Relaxed point defects in AgCd2AlSe4 (I-42m)

Each is one defect in a periodic cell, named by the atoms that it adds and removes. Nearby atoms may have rearranged, and its site needn't be the most stable one. Unless it was free, the lattice is the bulk crystal's, which may come from another functional.

One Se vacancy (Ag8Al8Cd16Se31), relaxed in r2SCAN+rVV10:
63
Lattice="-12.1002 0 0 0 -12.1002 0 18.1503 18.1503 11.49" pbc="T T T"
Al -9.077 -9.077 0.031
Al -2.946 -9.09 0.043
Ag -6.06 -6.06 0.003
Al -3.013 -3.013 0.034
Al -9.09 -2.946 0.043
Ag -0.002 -0.003 0.034
Ag 0.095 -6.037 0.068
Ag -6.037 0.094 0.068
Se -4.422 -7.701 1.333
Se -7.701 -4.423 1.333
Se 1.612 -7.743 1.435
Se -1.602 -4.417 1.369
Se -4.417 -1.603 1.369
Se -7.743 1.612 1.435
Se 1.665 -1.516 1.453
Se -1.516 1.665 1.453
Cd -3.003 -6.09 2.879
Cd 3.081 -6.091 2.918
Cd -6.089 -3.003 2.879
Cd 0.039 -3.018 2.89
Cd -3.017 0.038 2.89
Cd -6.091 3.081 2.918
Cd 2.75 0.316 3.167
Cd 0.317 2.75 3.167
Se 4.564 -1.317 4.344
Se -1.316 4.564 4.344
Se 1.42 -4.666 4.421
Se -4.627 -4.627 4.405
Se -1.293 -1.293 4.422
Se -4.665 1.42 4.421
Se 4.574 4.574 4.531
Ag 2.036 2.036 5.302
Ag 3.056 -3.014 5.724
Al 5.967 0.041 5.722
Ag -3.014 3.056 5.724
Al 0.041 5.967 5.722
Al 6.041 6.041 5.709
Ag -2.968 -2.969 5.754
Al 0.102 0.102 5.767
Se 4.437 1.498 6.894
Se 1.498 4.436 6.894
Se 10.747 1.456 7.09
Se 7.452 4.655 7.078
Se 10.762 7.418 7.063
Se 4.656 7.452 7.078
Se 1.456 10.747 7.09
Se 7.418 10.761 7.063
Cd 5.949 3.013 8.516
Cd 3.013 5.948 8.516
Cd 9.081 6.065 8.608
Cd 6.065 9.08 8.608
Cd 12.142 9.068 8.625
Cd 9.068 12.142 8.625
Cd 12.136 3.096 8.66
Cd 3.096 12.136 8.66
Se 13.805 7.648 10.142
Se 10.467 10.467 10.14
Se 7.648 13.804 10.142
Se 4.432 4.431 10.159
Se 10.5 4.484 10.191
Se 7.678 7.678 10.157
Se 4.484 10.499 10.191
Se 13.733 13.733 10.187
